Relaxed structures: Ra2MgMoO6

One point defect at a time was put into Ra2MgMoO6: O vacancy; Ra vacancy; Mo interstitial. The perfect cell has 30 atoms. Its lattice was held, and the atoms relaxed.

Ra2MgMoO6 (Fm-3m), relaxed in r2SCAN (VASP):
{"group": "Fm-3m", "cell": {"a": 8.226}, "sites": [["Mg", "4a", 0, 0, 0], ["Mo", "4b", 0, 0, 0.5], ["O", "24e", 0, 0, 0.2638], ["Ra", "8c", 0.25, 0.25, 0.25]]}

Ra2MgMoO6 (Fm-3m), relaxed in PBEsol (VASP):
{"group": "Fm-3m", "cell": {"a": 8.172}, "sites": [["Mg", "4a", 0, 0, 0], ["Mo", "4b", 0, 0, 0.5], ["O", "24e", 0, 0, 0.2632], ["Ra", "8c", 0.25, 0.25, 0.25]]}

A neutral O vacancy in Ra2MgMoO6 (Fm-3m), 30-atom cell, spin-polarized, relaxed in r2SCAN (VASP):
{"group": "Fmm2", "cell": {"a": 8.226, "b": 24.678, "c": 8.226}, "sites": [["Mg", "4a", 0, 0, 0.3481], ["Mg", "8c", 0, 0.1685, 0.8352], ["Mo", "4a", 0, 0, 0.8155], ["Mo", "8c", 0, 0.1664, 0.3319], ["O", "4a", 0, 0, 0.5872], ["O", "8c", 0, 0.0759, 0.8525], ["O", "8c", 0, 0.0864, 0.3279], ["O", "8c", 0, 0.1645, 0.573], ["O", "8c", 0, 0.1669, 0.095], ["O", "8c", 0, 0.2453, 0.3349], ["O", "8d", 0.2452, 0, 0.8254], ["O", "16e", 0.2368, 0.1663, 0.3334], ["Ra", "8b", 0.25, 0.25, 0.0836], ["Ra", "16e", 0.2484, 0.085, 0.5816]]}

A neutral O vacancy in Ra2MgMoO6 (Fm-3m), 30-atom cell, spin-polarized, relaxed in PBEsol (VASP):
{"group": "Fmm2", "cell": {"a": 8.172, "b": 24.516, "c": 8.172}, "sites": [["Mg", "4a", 0, 0, 0.3446], ["Mg", "8c", 0, 0.1681, 0.8348], ["Mo", "4a", 0, 0, 0.8148], ["Mo", "8c", 0, 0.1665, 0.3321], ["O", "4a", 0, 0, 0.5877], ["O", "8c", 0, 0.0767, 0.8501], ["O", "8c", 0, 0.086, 0.328], ["O", "8c", 0, 0.1647, 0.5727], ["O", "8c", 0, 0.1668, 0.0946], ["O", "8c", 0, 0.2454, 0.3349], ["O", "8d", 0.2403, 0, 0.831], ["O", "16e", 0.2386, 0.1662, 0.3333], ["Ra", "8b", 0.25, 0.25, 0.0837], ["Ra", "16e", 0.2491, 0.0858, 0.5814]]}

A neutral Ra vacancy in Ra2MgMoO6 (Fm-3m), 30-atom cell, spin-polarized, relaxed in r2SCAN (VASP):
{"group": "I-4m2", "cell": {"a": 5.817, "c": 24.678}, "sites": [["Mg", "2a", 0, 0, 0], ["Mg", "4e", 0, 0, 0.3324], ["Mo", "2b", 0, 0, 0.5], ["Mo", "4e", 0, 0, 0.1741], ["O", "4e", 0, 0, 0.0849], ["O", "4e", 0, 0, 0.2474], ["O", "4e", 0, 0, 0.4209], ["O", "8g", 0.2351, 0.2351, 0.5], ["O", "16j", 0.2286, 0.2364, 0.1654], ["Ra", "2c", 0, 0.5, 0.25], ["Ra", "4f", 0, 0.5, 0.0826], ["Ra", "4f", 0, 0.5, 0.5868]]}

A neutral Ra vacancy in Ra2MgMoO6 (Fm-3m), 30-atom cell, spin-polarized, relaxed in PBEsol (VASP):
{"group": "I-4m2", "cell": {"a": 5.779, "c": 24.516}, "sites": [["Mg", "2a", 0, 0, 0], ["Mg", "4e", 0, 0, 0.3322], ["Mo", "2b", 0, 0, 0.5], ["Mo", "4e", 0, 0, 0.1729], ["O", "4e", 0, 0, 0.0856], ["O", "4e", 0, 0, 0.2469], ["O", "4e", 0, 0, 0.4209], ["O", "8g", 0.2363, 0.2363, 0.5], ["O", "16j", 0.2299, 0.2381, 0.1651], ["Ra", "2c", 0, 0.5, 0.25], ["Ra", "4f", 0, 0.5, 0.0827], ["Ra", "4f", 0, 0.5, 0.5867]]}

A neutral Mo interstitial in Ra2MgMoO6 (Fm-3m), 30-atom cell, relaxed in r2SCAN (VASP):
{"group": "C2/m", "cell": {"a": 8.226, "b": 8.226, "c": 13.006, "beta": 108.43}, "sites": [["Mg", "2b", 0, 0.5, 0], ["Mg", "4i", 0.1719, 0, 0.3234], ["Mo", "2a", 0, 0, 0], ["Mo", "2c", 0, 0, 0.5], ["Mo", "4i", 0.1855, 0.5, 0.3317], ["O", "4g", 0, 0.236, 0], ["O", "4i", 0.065, 0.5, 0.6703], ["O", "4i", 0.075, 0, 0.6743], ["O", "4i", 0.0826, 0, 0.1567], ["O", "4i", 0.0994, 0.5, 0.1745], ["O", "4i", 0.2355, 0, 0.9993], ["O", "4i", 0.2474, 0.5, 0.5023], ["O", "8j", 0.1798, 0.2663, 0.3352], ["Ra", "4h", 0, 0.3026, 0.5], ["Ra", "8j", 0.1594, 0.2531, 0.8344]]}

A neutral Mo interstitial in Ra2MgMoO6 (Fm-3m), 30-atom cell, relaxed in PBEsol (VASP):
{"group": "C2/m", "cell": {"a": 8.172, "b": 8.172, "c": 12.921, "beta": 108.43}, "sites": [["Mg", "2b", 0, 0.5, 0], ["Mg", "4i", 0.173, 0, 0.3233], ["Mo", "2a", 0, 0, 0], ["Mo", "2c", 0, 0, 0.5], ["Mo", "4i", 0.1872, 0.5, 0.3324], ["O", "4g", 0, 0.2369, 0], ["O", "4i", 0.0631, 0.5, 0.6697], ["O", "4i", 0.074, 0, 0.674], ["O", "4i", 0.0837, 0, 0.1572], ["O", "4i", 0.1006, 0.5, 0.1747], ["O", "4i", 0.2364, 0, 0.9992], ["O", "4i", 0.248, 0.5, 0.5021], ["O", "8j", 0.181, 0.2646, 0.3356], ["Ra", "4h", 0, 0.3039, 0.5], ["Ra", "8j", 0.1588, 0.2531, 0.8343]]}
